Relaxed structures from a DFT study of Si3H8 adsorbed on α-cristobalite SiO2(101) with 4.9 single silanols per nm²

They can include metastable forms and reference structures, such as a clean host or a free molecule. Learned potentials proposed many of the starting structures, and made any amorphous part.

A slab (H24O64Si35), relaxed in r2SCAN+rVV10 with the first 40 atoms held:
123
Lattice="12.8567 0 0 -2.0524 12.6918 0 0 0 29" pbc="T T F"
H 7.08 2.814 5
H 3.353 5.987 5
H -0.375 9.16 5
H 8.755 12.333 5
H 1.73 0.184 5.474
H 10.859 3.357 5.474
H 7.132 6.53 5.474
H 3.405 9.703 5.474
O 5.86 1.102 6.332
O 2.133 4.275 6.332
O 11.262 7.448 6.332
O 7.535 10.621 6.332
Si 6.589 2.542 6.355
Si 2.862 5.715 6.355
Si -0.866 8.888 6.355
Si 8.264 12.061 6.355
Si 2.254 0.294 6.843
O 9.267 0.518 6.773
Si 11.383 3.467 6.843
O 5.539 3.691 6.773
Si 7.656 6.64 6.843
O 1.812 6.864 6.773
Si 3.929 9.813 6.843
O 10.941 10.037 6.773
O 0 2.816 6.898
O 9.129 5.989 6.898
O 5.402 9.162 6.898
O 1.675 12.335 6.898
Si 5.232 0.017 7.345
O 2.383 1.84 7.29
Si 1.505 3.19 7.345
O 11.512 5.013 7.29
Si 10.634 6.363 7.345
O 7.785 8.186 7.29
Si 6.907 9.536 7.345
O 4.058 11.358 7.29
O 7.806 2.577 7.414
O 4.078 5.75 7.414
O 0.351 8.923 7.414
O 9.48 12.096 7.414
Si 10.781 11.238 7.849
Si 9.105 1.719 7.852
O 10.407 2.674 7.864
Si 5.378 4.892 7.854
O 6.679 5.848 7.863
Si 1.651 8.064 7.853
O 2.952 9.021 7.863
O -0.775 12.196 7.863
O 5.248 0.656 8.825
O 1.522 3.833 8.824
O 10.641 7.008 8.823
O 6.921 10.177 8.825
O 8.912 1.142 9.348
O 1.46 7.486 9.35
O 10.605 10.654 9.345
O 5.192 4.316 9.352
O 0.037 2.206 10.249
O 5.443 8.536 10.247
Si 4.57 0.431 10.267
Si 0.843 3.61 10.266
O 9.172 5.367 10.251
Si 9.968 6.777 10.267
Si 6.239 9.946 10.265
O 1.722 11.712 10.257
O 3.562 1.65 10.59
O -0.16 4.831 10.594
O 8.964 7.995 10.609
O 5.235 11.167 10.595
Si 9.381 1.367 10.883
Si 5.656 4.537 10.89
Si 1.929 7.71 10.885
Si 11.067 10.896 10.877
O 10.849 0.751 11.136
O 3.395 7.096 11.146
O 9.505 2.935 11.24
O 7.124 3.928 11.154
O 5.776 6.107 11.248
O 2.051 9.279 11.238
O -0.328 10.284 11.168
O -1.672 12.469 11.216
O 5.727 0.449 11.398
Si 12.393 1.142 11.371
O 2 3.622 11.396
Si 8.672 4.311 11.384
O 11.131 6.796 11.39
Si 4.941 7.481 11.381
O 7.395 9.96 11.396
Si 1.225 10.656 11.389
Si 3.326 2.763 11.746
Si -0.4 5.945 11.748
Si 8.734 9.125 11.748
Si 5.003 12.286 11.747
O 8.322 0.595 11.833
O 4.594 3.763 11.835
O 0.869 6.943 11.838
O 9.994 10.137 11.82
O -0.244 1.793 12.849
O 5.168 8.151 12.848
O 8.909 4.973 12.852
O 1.473 11.307 12.861
H 0.652 1.722 13.206
O 2.976 2.038 13.161
H 9.815 4.936 13.188
O -0.753 5.227 13.166
H 6.065 8.097 13.202
O 8.419 8.437 13.191
H 2.383 11.265 13.188
O 4.656 11.569 13.167
H 3.398 1.196 13.359
H -0.319 4.393 13.373
H 8.869 7.614 13.408
H 5.111 10.748 13.383
H -1.301 8.488 13.519
H 8.176 11.572 13.532
H -1.122 12.006 14.012
Si -1.281 8.98 14.917
Si 8.702 11.722 14.911
Si 10.99 11.243 15.049
H 10.513 0.429 15.349
H 0.085 8.78 15.466
H 10.627 8.156 15.714
H 7.941 10.812 15.806
H -1.4 11.741 16.375

A slab (H24O64Si35), relaxed in r2SCAN+rVV10 with the first 40 atoms held:
123
Lattice="12.8567 0 0 -2.0524 12.6918 0 0 0 29" pbc="T T F"
H 7.08 2.814 5
H 3.353 5.987 5
H -0.375 9.16 5
H 8.755 12.333 5
H 1.73 0.184 5.474
H 10.859 3.357 5.474
H 7.132 6.53 5.474
H 3.405 9.703 5.474
O 5.86 1.102 6.332
O 2.133 4.275 6.332
O 11.262 7.448 6.332
O 7.535 10.621 6.332
Si 6.589 2.542 6.355
Si 2.862 5.715 6.355
Si -0.866 8.888 6.355
Si 8.264 12.061 6.355
Si 2.254 0.294 6.843
O 9.267 0.518 6.773
Si 11.383 3.467 6.843
O 5.539 3.691 6.773
Si 7.656 6.64 6.843
O 1.812 6.864 6.773
Si 3.929 9.813 6.843
O 10.941 10.037 6.773
O 0 2.816 6.898
O 9.129 5.989 6.898
O 5.402 9.162 6.898
O 1.675 12.335 6.898
Si 5.232 0.017 7.345
O 2.383 1.84 7.29
Si 1.505 3.19 7.345
O 11.512 5.013 7.29
Si 10.634 6.363 7.345
O 7.785 8.186 7.29
Si 6.907 9.536 7.345
O 4.058 11.358 7.29
O 7.806 2.577 7.414
O 4.078 5.75 7.414
O 0.351 8.923 7.414
O 9.48 12.096 7.414
Si 9.105 1.718 7.853
O 10.407 2.674 7.864
Si 5.38 4.893 7.85
O 6.679 5.85 7.863
Si 1.65 8.065 7.852
O 2.953 9.02 7.863
Si 10.78 11.238 7.854
O -0.775 12.194 7.863
O 5.242 0.662 8.823
O 1.519 3.83 8.825
O 10.651 7.001 8.826
O 6.925 10.178 8.824
O 5.202 4.311 9.347
O 1.457 7.491 9.35
O 8.914 1.142 9.351
O 10.593 10.665 9.353
O 0.045 2.183 10.245
O 5.447 8.542 10.246
O 1.723 11.704 10.244
Si 4.568 0.425 10.265
Si 0.839 3.595 10.265
O 9.182 5.358 10.255
Si 9.975 6.771 10.268
Si 6.249 9.949 10.266
O 3.56 1.639 10.608
O -0.166 4.813 10.598
O 8.965 7.987 10.594
O 5.241 11.165 10.597
Si 9.382 1.36 10.888
Si 5.665 4.546 10.881
Si 1.927 7.711 10.885
Si 11.059 10.881 10.891
O 10.851 0.747 11.143
O 3.396 7.096 11.133
O 9.505 2.928 11.248
O 7.129 3.935 11.167
O 5.781 6.117 11.23
O 2.05 9.278 11.249
O -0.328 10.272 11.15
O -1.679 12.45 11.256
O 5.731 0.443 11.387
Si 12.396 1.133 11.381
O 1.997 3.607 11.395
Si 8.681 4.307 11.39
O 11.133 6.79 11.398
Si 4.94 7.486 11.372
O 7.407 9.963 11.396
Si 1.219 10.655 11.381
Si 3.333 2.769 11.748
Si -0.396 5.934 11.749
Si 8.731 9.103 11.748
Si 5.003 12.281 11.749
O 8.324 0.588 11.838
O 4.594 3.779 11.82
O 0.87 6.935 11.833
O 10 10.102 11.835
O -0.237 1.809 12.846
O 5.157 8.147 12.846
O 1.454 11.33 12.845
O 8.928 4.966 12.859
H 0.659 1.752 13.203
O 3.02 2.076 13.188
H 9.837 4.925 13.186
O -0.742 5.218 13.17
H 6.047 8.065 13.213
O 8.383 8.38 13.164
H 2.359 11.288 13.184
O 4.649 11.562 13.166
H 3.439 1.23 13.381
H -0.298 4.39 13.378
H 8.792 7.529 13.354
H 5.061 10.713 13.357
H 6.141 2.098 13.516
H 2.761 5.181 13.531
H 6.317 5.622 14.027
Si 6.171 2.588 14.915
Si 3.28 5.311 14.915
Si 5.572 4.847 15.057
H 3.024 6.701 15.372
H 7.543 2.397 15.45
H 5.235 1.758 15.72
H 2.521 4.381 15.792
H 6.03 5.339 16.388

A slab (H24O64Si35), relaxed in r2SCAN+rVV10 with the first 40 atoms held:
123
Lattice="12.8567 0 0 -2.0524 12.6918 0 0 0 29" pbc="T T F"
H 7.08 2.814 5
H 3.353 5.987 5
H -0.375 9.16 5
H 8.755 12.333 5
H 1.73 0.184 5.474
H 10.859 3.357 5.474
H 7.132 6.53 5.474
H 3.405 9.703 5.474
O 5.86 1.102 6.332
O 2.133 4.275 6.332
O 11.262 7.448 6.332
O 7.535 10.621 6.332
Si 6.589 2.542 6.355
Si 2.862 5.715 6.355
Si -0.866 8.888 6.355
Si 8.264 12.061 6.355
Si 2.254 0.294 6.843
O 9.267 0.518 6.773
Si 11.383 3.467 6.843
O 5.539 3.691 6.773
Si 7.656 6.64 6.843
O 1.812 6.864 6.773
Si 3.929 9.813 6.843
O 10.941 10.037 6.773
O 0 2.816 6.898
O 9.129 5.989 6.898
O 5.402 9.162 6.898
O 1.675 12.335 6.898
Si 5.232 0.017 7.345
O 2.383 1.84 7.29
Si 1.505 3.19 7.345
O 11.512 5.013 7.29
Si 10.634 6.363 7.345
O 7.785 8.186 7.29
Si 6.907 9.536 7.345
O 4.058 11.358 7.29
O 7.806 2.577 7.414
O 4.078 5.75 7.414
O 0.351 8.923 7.414
O 9.48 12.096 7.414
Si 9.107 1.719 7.852
O 10.406 2.677 7.863
Si 5.378 4.891 7.852
O 6.679 5.848 7.863
Si 1.651 8.064 7.854
O 2.952 9.021 7.863
Si 10.78 11.237 7.852
O -0.775 12.194 7.863
O 5.247 0.659 8.824
O 1.523 3.842 8.819
O 10.651 7.008 8.823
O 6.906 10.181 8.824
O 8.935 1.135 9.349
O 5.189 4.309 9.348
O 10.597 10.658 9.35
O 1.462 7.492 9.354
O 0.023 2.221 10.235
Si 4.559 0.442 10.262
Si 0.832 3.625 10.255
O 9.14 5.406 10.25
Si 9.964 6.799 10.263
O 5.417 8.566 10.266
Si 6.227 9.968 10.268
O 1.71 11.724 10.256
O 3.553 1.665 10.576
O -0.17 4.849 10.573
O 8.977 8.036 10.582
O 5.243 11.204 10.605
Si 9.387 1.397 10.884
Si 5.646 4.547 10.885
Si 1.918 7.721 10.893
Si 11.055 10.907 10.884
O 10.849 0.787 11.194
O 9.506 2.974 11.195
O 7.113 3.939 11.162
O 5.764 6.12 11.219
O 3.383 7.109 11.167
O 2.036 9.292 11.244
O -0.339 10.296 11.173
O -1.681 12.483 11.204
O 5.712 0.469 11.398
Si 12.404 1.166 11.376
O 1.987 3.636 11.389
Si 8.659 4.335 11.376
O 11.116 6.805 11.4
Si 4.931 7.493 11.39
O 7.392 9.977 11.389
Si 1.212 10.67 11.392
Si 3.314 2.777 11.733
Si -0.412 5.948 11.741
Si 8.727 9.139 11.742
O 8.311 0.648 11.835
O 4.58 3.777 11.832
O 0.851 6.953 11.839
O 9.983 10.156 11.839
Si 4.999 12.327 11.751
O -0.17 1.829 12.839
O 8.906 4.98 12.85
O 5.175 8.127 12.867
O 1.459 11.336 12.858
H 0.749 1.784 13.144
O 2.954 2.043 13.143
O -0.759 5.204 13.147
H 9.81 4.916 13.188
H 6.084 8.105 13.193
O 8.392 8.413 13.16
H 2.363 11.278 13.198
O 4.655 11.634 13.182
H 3.376 1.2 13.337
H -0.343 4.354 13.326
H 8.835 7.583 13.362
H 5.207 10.905 13.482
H 7.68 11.36 13.548
H 10.134 2.252 13.862
H -1.567 11.981 13.999
Si 8.187 11.892 14.84
Si 9.655 1.459 15.02
H 8.178 1.588 15.107
H 10.664 9.927 15.098
Si 10.463 11.398 15.083
H 7.464 11.162 15.92
H 10.253 2.032 16.254
H -1.922 11.954 16.378

A slab (H24O64Si35), relaxed in r2SCAN+rVV10 with the first 40 atoms held:
123
Lattice="12.8567 0 0 -2.0524 12.6918 0 0 0 29" pbc="T T F"
H 7.08 2.814 5
H 3.353 5.987 5
H -0.375 9.16 5
H 8.755 12.333 5
H 1.73 0.184 5.474
H 10.859 3.357 5.474
H 7.132 6.53 5.474
H 3.405 9.703 5.474
O 5.86 1.102 6.332
O 2.133 4.275 6.332
O 11.262 7.448 6.332
O 7.535 10.621 6.332
Si 6.589 2.542 6.355
Si 2.862 5.715 6.355
Si -0.866 8.888 6.355
Si 8.264 12.061 6.355
Si 2.254 0.294 6.843
O 9.267 0.518 6.773
Si 11.383 3.467 6.843
O 5.539 3.691 6.773
Si 7.656 6.64 6.843
O 1.812 6.864 6.773
Si 3.929 9.813 6.843
O 10.941 10.037 6.773
O 0 2.816 6.898
O 9.129 5.989 6.898
O 5.402 9.162 6.898
O 1.675 12.335 6.898
Si 5.232 0.017 7.345
O 2.383 1.84 7.29
Si 1.505 3.19 7.345
O 11.512 5.013 7.29
Si 10.634 6.363 7.345
O 7.785 8.186 7.29
Si 6.907 9.536 7.345
O 4.058 11.358 7.29
O 7.806 2.577 7.414
O 4.078 5.75 7.414
O 0.351 8.923 7.414
O 9.48 12.096 7.414
Si 9.105 1.718 7.853
O 10.406 2.675 7.863
Si 5.378 4.892 7.853
O 6.679 5.849 7.863
Si 1.652 8.064 7.85
O 2.951 9.022 7.863
Si 10.781 11.238 7.851
O -0.775 12.195 7.862
O 5.245 0.664 8.822
O 1.518 3.837 8.823
O 10.638 7.008 8.823
O 6.923 10.181 8.823
O 8.916 1.137 9.348
O 1.472 7.472 9.343
O 10.603 10.655 9.347
O 5.192 4.318 9.353
O 5.433 8.556 10.247
Si 4.56 0.457 10.263
O 0.016 2.231 10.252
Si 0.832 3.629 10.264
O 9.155 5.39 10.264
Si 9.958 6.796 10.267
Si 6.234 9.964 10.26
O 1.693 11.75 10.256
O 3.564 1.686 10.585
O -0.16 4.861 10.588
O 8.965 8.027 10.597
O 5.228 11.187 10.574
Si 9.376 1.372 10.885
Si 5.653 4.554 10.89
Si 1.932 7.727 10.875
Si 11.057 10.911 10.881
O 10.843 0.764 11.158
O 9.494 2.945 11.223
O 7.116 3.939 11.166
O 5.775 6.126 11.232
O 3.395 7.12 11.172
O 2.048 9.306 11.18
O -0.339 10.295 11.178
O -1.675 12.487 11.196
O 5.717 0.465 11.395
Si 12.39 1.158 11.376
O 1.987 3.642 11.398
Si 8.665 4.32 11.389
O 11.12 6.814 11.392
Si 4.946 7.5 11.385
O 7.384 9.983 11.398
Si 1.215 10.672 11.373
Si 3.319 2.793 11.745
Si -0.403 5.973 11.742
Si 8.725 9.148 11.745
Si 4.991 12.295 11.736
O 8.311 0.603 11.833
O 4.583 3.796 11.839
O 0.862 6.98 11.832
O 9.98 10.163 11.829
O -0.223 1.802 12.85
O 8.91 4.961 12.864
O 5.199 8.165 12.851
O 1.48 11.292 12.857
O 4.634 11.557 13.144
H 0.678 1.734 13.194
O 2.966 2.069 13.16
H 9.818 4.93 13.192
O -0.744 5.261 13.166
H 6.106 8.115 13.183
O 8.387 8.446 13.175
H 2.397 11.256 13.166
H 5.058 10.714 13.336
H 3.438 1.265 13.399
H -0.269 4.457 13.4
H 8.906 7.682 13.444
H -1.192 8.449 13.489
H 2.463 8.714 13.937
H -1.167 11.845 13.89
Si -0.614 8.821 14.806
H 1.705 6.622 14.871
Si 1.604 8.099 14.979
Si -0.858 11.131 15.152
H 0.376 11.717 15.738
H 11.453 8.104 15.848
H 10.882 11.376 16.103
H 2.128 8.512 16.308
